Relaxed crystal structures

Pb2ZrTiO6 (R3m), relaxed in r2SCAN:
{"group": "R3m", "cell": {"a": 5.735, "c": 14.246}, "sites": [["Pb", "3a", 0, 0, 0.282], ["Pb", "3a", 0, 0, 0.7795], ["Zr", "3a", 0, 0, 0.0116], ["Ti", "3a", 0, 0, 0.5117], ["O", "9b", 0.1768, -0.1768, 0.0807], ["O", "9b", -0.1667, 0.1667, -0.0911]]}

PbZrTiSnO6 (R3m), relaxed in r2SCAN:
{"group": "R3m", "cell": {"a": 5.755, "c": 14.245}, "sites": [["Sn", "3a", 0, 0, 0.297], ["Pb", "3a", 0, 0, 0.7818], ["Zr", "3a", 0, 0, 0.0112], ["Ti", "3a", 0, 0, 0.5157], ["O", "9b", 0.18, -0.18, 0.0764], ["O", "9b", -0.1666, 0.1666, -0.0917]]}

Pb2ZrGeO6 (R3m), relaxed in r2SCAN:
{"group": "R3m", "cell": {"a": 5.638, "c": 13.912}, "sites": [["Pb", "3a", 0, 0, 0.276], ["Pb", "3a", 0, 0, 0.7783], ["Zr", "3a", 0, 0, 0.0148], ["Ge", "3a", 0, 0, 0.5123], ["O", "9b", 0.1772, -0.1772, 0.0936], ["O", "9b", -0.1706, 0.1706, -0.0816]]}

Pb2ZrTiO6 (Amm2), relaxed in r2SCAN:
{"group": "Amm2", "cell": {"a": 7.957, "b": 5.804, "c": 5.982}, "sites": [["Pb", "4c", 0.2403, 0, 0.585], ["Ti", "2a", 0, 0, 0.0523], ["Zr", "2b", 0.5, 0, 0.0285], ["O", "4c", 0.237, 0, -0.0195], ["O", "4d", 0, 0.2496, 0.237], ["O", "4e", 0.5, 0.2644, 0.2454]]}

NaPbZrVO6 (R3m), relaxed in r2SCAN:
{"group": "R3m", "cell": {"a": 5.654, "c": 13.785}, "sites": [["Pb", "3a", 0, 0, 0.285], ["Na", "3a", 0, 0, 0.7771], ["Zr", "3a", 0, 0, 0.019], ["V", "3a", 0, 0, 0.5208], ["O", "9b", 0.1785, -0.1785, 0.0861], ["O", "9b", -0.1754, 0.1754, -0.0865]]}

AgPbZrNbO6 (R3), relaxed in r2SCAN:
{"group": "R3", "cell": {"a": 5.722, "c": 14.071}, "sites": [["Pb", "3a", 0, 0, 0.285], ["Ag", "3a", 0, 0, 0.7702], ["Zr", "3a", 0, 0, 0.0206], ["Nb", "3a", 0, 0, 0.5207], ["O", "9b", 0.2411, -0.1125, 0.0905], ["O", "9b", -0.2158, 0.1236, -0.076]]}

PbZrMoO6 (R3m), relaxed in r2SCAN:
{"group": "R3m", "cell": {"a": 5.737, "c": 13.754}, "sites": [["Pb", "3a", 0, 0, 0], ["Zr", "3a", 0, 0, 0.2657], ["Mo", "3a", 0, 0, 0.7665], ["O", "9b", 0.1542, 0.8458, 0.8675], ["O", "9b", 0.1742, 0.8258, 0.3698]]}

AgPbZrVO6 (R3m), relaxed in r2SCAN:
{"group": "R3m", "cell": {"a": 5.673, "c": 13.748}, "sites": [["Pb", "3a", 0, 0, 0.285], ["Ag", "3a", 0, 0, 0.7712], ["Zr", "3a", 0, 0, 0.0191], ["V", "3a", 0, 0, 0.5214], ["O", "9b", 0.1786, -0.1786, 0.0863], ["O", "9b", -0.1758, 0.1758, -0.0859]]}

LiPbZrVO6 (R3), relaxed in r2SCAN:
{"group": "R3", "cell": {"a": 5.481, "c": 13.926}, "sites": [["Pb", "3a", 0, 0, 0.28], ["Li", "3a", 0, 0, 0.7981], ["Zr", "3a", 0, 0, 0.0209], ["V", "3a", 0, 0, 0.5158], ["O", "9b", 0.2722, -0.0866, 0.084], ["O", "9b", -0.2138, 0.1306, -0.0911]]}
